Relaxed surfaces of LiTa2Nb2AlO12 (Cmm2)

Miller indices refer to the conventional cell with roughly a = 6.6 Å, b = 6.6 Å, c = 9.1 Å. A slab's termination, or an adsorbate's site, needn't be the most stable one. Unless it was free, the lattice is the bulk crystal's, which may come from another functional.

A (100) slab with H added as an adsorbate (3 Al, 1 H, 3 Li, 6 Nb, 36 O and 6 Ta atoms, net moment 1 μB), relaxed in RPBE with the first 33 atoms held:
55
Lattice="6.7352 0 0 0 9.1713 0 0 0 24.2272" pbc="T T F"
O 0 6.807 5.994
O 0 0.779 6.279
O 0 3.659 6.263
Ta 0 5.236 7.243
Nb 0 8.319 7.155
O 2.113 2.269 7.304
O 4.622 2.269 7.304
O 2.051 5.146 7.269
O 4.684 5.146 7.269
O 2.056 8.549 7.293
O 4.679 8.549 7.293
Al 0 2.221 7.442
Li 3.368 6.836 7.481
Nb 3.368 0.673 7.648
Ta 3.368 3.818 7.639
O 0 6.873 8.558
O 0 3.811 8.822
O 0 0.898 8.851
O 3.368 0.834 9.559
O 3.368 3.757 9.558
O 3.368 6.882 9.6
Nb 0 0.727 10.864
O 1.335 2.298 10.864
Al 3.368 2.284 10.864
O 5.4 2.298 10.864
Ta 0 3.835 10.864
O 1.386 5.203 10.864
O 5.349 5.203 10.864
Ta 3.368 5.353 10.864
Li 0 6.863 10.864
Nb 3.368 8.389 10.864
O 1.385 8.563 10.864
O 5.35 8.563 10.864
O 3.362 0.964 12.14
O 3.359 3.704 12.182
O 3.37 6.726 12.197
O 0.014 0.831 12.993
O 0.003 3.756 12.994
O 0.024 6.776 13.066
Nb 3.362 0.657 14.002
Ta 3.392 3.803 14.074
Al 6.62 2.266 14.248
Li 3.393 6.842 14.158
Ta 0.022 5.408 14.314
O 4.679 2.267 14.375
O 2.044 8.537 14.411
O 4.714 8.569 14.413
O 2.197 2.257 14.518
O 2.033 5.101 14.502
O 4.747 5.106 14.477
Nb 0.014 8.511 14.57
O 0.015 0.849 15.568
O 6.709 3.613 15.582
O 0.01 6.873 15.632
H 0.602 3.43 16.293

A (100) slab (3 Al, 3 Li, 6 Nb, 36 O and 6 Ta atoms), relaxed in RPBE with the first 33 atoms held:
54
Lattice="6.7352 0 0 0 9.1713 0 0 0 24.2272" pbc="T T F"
O 0 6.807 5.994
O 0 0.779 6.279
O 0 3.659 6.263
Ta 0 5.236 7.243
Nb 0 8.319 7.155
O 2.113 2.269 7.304
O 4.622 2.269 7.304
O 2.051 5.146 7.269
O 4.684 5.146 7.269
O 2.056 8.549 7.293
O 4.679 8.549 7.293
Al 0 2.221 7.442
Li 3.368 6.836 7.481
Nb 3.368 0.673 7.648
Ta 3.368 3.818 7.639
O 0 6.873 8.558
O 0 3.811 8.822
O 0 0.898 8.851
O 3.368 0.834 9.559
O 3.368 3.757 9.558
O 3.368 6.882 9.6
Nb 0 0.727 10.864
O 1.335 2.298 10.864
Al 3.368 2.284 10.864
O 5.4 2.298 10.864
Ta 0 3.835 10.864
O 1.386 5.203 10.864
O 5.349 5.203 10.864
Ta 3.368 5.353 10.864
Li 0 6.863 10.864
Nb 3.368 8.389 10.864
O 1.385 8.563 10.864
O 5.35 8.563 10.864
O 3.363 0.86 12.149
O 3.37 6.867 12.126
O 3.367 3.719 12.155
O 0.002 0.898 12.873
O 0 3.808 12.905
O 6.729 6.869 13.162
Nb 3.351 0.672 14.063
Ta 3.385 3.812 14.073
Li 3.38 6.832 14.239
Al 6.662 2.217 14.282
O 4.657 2.268 14.385
O 2.062 5.14 14.436
O 2.056 8.539 14.403
O 4.678 8.556 14.427
O 2.16 2.261 14.463
O 4.694 5.139 14.451
Ta 0.017 5.23 14.478
Nb 6.726 8.314 14.564
O 0.008 0.775 15.442
O 0.007 3.655 15.46
O 0.01 6.803 15.726
